Relaxed point defects in Cu2ZnSiSe4 (I-4)

Each is one defect in a periodic cell, named by the atoms that it adds and removes. Nearby atoms may have rearranged, and its site needn't be the most stable one. Unless it was free, the lattice is the bulk crystal's, which may come from another functional.

One interstitial H atom (Cu12HSe24Si6Zn6, charge +1), relaxed in r2SCAN:
49
Lattice="2.7801 -8.3403 -5.4691 2.7801 8.3403 -5.4691 8.3403 -2.7801 5.4691" pbc="T T T"
Cu 5.529 -2.779 -8.211
Si 8.302 -0.01 -8.199
Cu 5.523 2.771 -8.217
Se 4.085 -1.388 -6.87
Se 9.629 -1.359 -6.881
Se 6.992 1.36 -6.888
Se 4.07 4.185 -6.883
Se 6.972 -4.168 -6.846
Zn 5.497 -5.572 -5.463
Cu 13.874 -2.789 -5.467
Zn 5.511 0.032 -5.504
Cu 8.29 2.782 -5.483
Zn 5.515 5.574 -5.486
Cu 8.328 -2.747 -5.433
Se 6.835 -1.469 -4.074
Se 12.459 -1.477 -4.055
Se 4.15 1.455 -4.051
Se 9.737 1.474 -4.091
Se 6.886 4.107 -4.069
Se 4.166 7.016 -4.058
Se 6.873 -7.018 -4.043
Se 4.165 -4.101 -4.048
Se 9.731 -4.098 -4.042
Cu 8.659 -0.373 -3.08
Si 5.429 2.881 -2.799
Cu 8.307 -5.566 -2.737
Si 5.517 -2.803 -2.709
Si 11.133 -2.813 -2.725
Cu 2.722 -0.003 -2.734
Si 11.101 2.767 -2.718
Cu 8.297 5.571 -2.746
H 7.532 0.794 -2.289
Se 9.781 -6.971 -1.412
Se 6.849 -4.146 -1.406
Se 9.831 -1.486 -1.365
Se 4.202 -1.421 -1.421
Se 1.275 1.416 -1.413
Se 9.776 4.147 -1.43
Se 6.672 1.574 -1.256
Zn 8.34 -8.351 -0.018
Cu 11.097 -5.57 0.011
Zn 8.302 -2.812 0.024
Cu 11.104 0.007 0.002
Cu 5.473 -0.056 0.054
Zn 8.412 2.848 0.082
Se 9.673 -4.266 1.421
Se 6.958 -1.325 1.41
Se 9.689 1.297 1.423
Si 8.304 0.001 2.745

One interstitial H atom (Cu12HSe24Si6Zn6, charge -1), loosely relaxed in r2SCAN:
49
Lattice="2.7801 -8.3403 -5.4691 2.7801 8.3403 -5.4691 8.3403 -2.7801 5.4691" pbc="T T T"
Cu 5.576 -2.698 -8.291
Cu 5.557 2.785 -8.199
Se 6.986 -4.018 -6.865
Se 4.109 -1.355 -6.929
Se 9.69 -1.322 -6.914
Se 7.066 1.386 -6.894
Se 4.117 4.233 -6.887
Zn 5.598 -5.459 -5.513
Cu 2.805 -2.774 -5.485
Cu 8.379 -2.703 -5.457
Zn 5.593 0.006 -5.53
Cu 8.272 2.87 -5.4
Zn 5.659 5.477 -5.374
Se 4.155 1.416 -4.218
Se 6.95 -7.002 -4.1
Se 9.784 -4.086 -4.1
Se 6.917 -1.435 -4.054
Se 12.492 -1.447 -4.077
Se 9.79 1.502 -4.105
Se 4.249 7.071 -4.114
Se 4.197 -4.08 -4.042
Se 6.778 3.946 -3.919
Si 5.592 -8.298 -2.763
Cu 8.335 -5.528 -2.77
Si 11.129 -2.774 -2.762
Cu 2.812 -0.007 -2.81
Cu 8.414 0.015 -2.802
Cu 8.247 5.456 -2.793
Si 5.555 -2.75 -2.724
Si 5.203 2.447 -2.387
Se 9.831 -6.953 -1.453
Se 9.794 -1.431 -1.458
H 4.349 1.606 -1.538
Se 6.864 -4.13 -1.412
Se 4.244 -1.421 -1.387
Se 7.028 1.352 -1.385
Se 1.358 1.457 -1.441
Se 9.834 4.165 -1.432
Cu 11.1 0.019 -0.086
Zn 8.368 -8.301 -0.036
Zn 8.342 -2.775 -0.007
Cu 0.032 0.041 -0.037
Cu 5.657 -0.032 0.01
Zn 8.391 2.785 -0.025
Se 9.711 -4.249 1.39
Se 9.731 1.313 1.395
Se 6.989 -1.369 1.459
Si 8.359 -5.55 2.726
Si 8.363 -0.001 2.717

One interstitial H atom (Cu12HSe24Si6Zn6, atomic moments summing to 0.7 μB), loosely relaxed in r2SCAN:
49
Lattice="2.7801 -8.3403 -5.4691 2.7801 8.3403 -5.4691 8.3403 -2.7801 5.4691" pbc="T T T"
Cu 5.554 -2.794 -8.202
Si 8.268 -0.027 -8.209
Cu 5.526 2.744 -8.246
Se 6.959 -4.202 -6.862
Se 4.088 -1.426 -6.883
Se 9.578 -1.4 -6.899
Se 6.934 1.313 -6.895
Se 4.071 4.198 -6.945
Zn 5.486 -5.578 -5.478
Zn 11.061 -0.062 -5.501
Cu 8.224 2.752 -5.498
Zn 5.512 5.563 -5.5
Cu 8.238 -2.749 -5.418
Zn 5.464 -0.001 -5.419
Se 4.042 1.582 -4.189
Se 6.844 -7.048 -4.057
Se 9.705 -4.154 -4.117
Se 4.154 -4.094 -4.075
Se 12.417 -1.513 -4.065
Se 9.736 1.478 -4.144
Se 6.851 4.092 -4.075
Se 4.144 7.005 -4.091
Se 6.904 -1.385 -3.974
Cu 8.283 -5.577 -2.764
Si 11.105 -2.913 -2.777
Si 5.51 -2.757 -2.757
Cu 2.753 0.061 -2.815
Si 5.429 2.797 -2.79
Cu 8.282 5.554 -2.767
Cu 8.578 0.194 -2.443
Se 6.768 -4.182 -1.451
Se 4.157 -1.41 -1.462
Se 6.715 1.43 -1.459
Se 9.751 4.121 -1.451
Se 9.723 -7.005 -1.413
Se 9.747 -1.692 -1.423
Se 1.252 1.404 -1.432
H 9.508 0.932 -1.289
Cu 10.686 0.21 -0.321
Zn 8.268 2.738 -0.079
Cu 11.055 -5.584 -0.019
Zn 8.187 -2.886 0.032
Cu 5.457 -0.017 -0.019
Cu 11.057 5.538 -0.025
Se 9.661 -4.248 1.394
Se 6.909 -1.312 1.381
Se 9.603 1.356 1.478
Si 8.301 -5.563 2.691
Si 8.264 -0.013 2.741
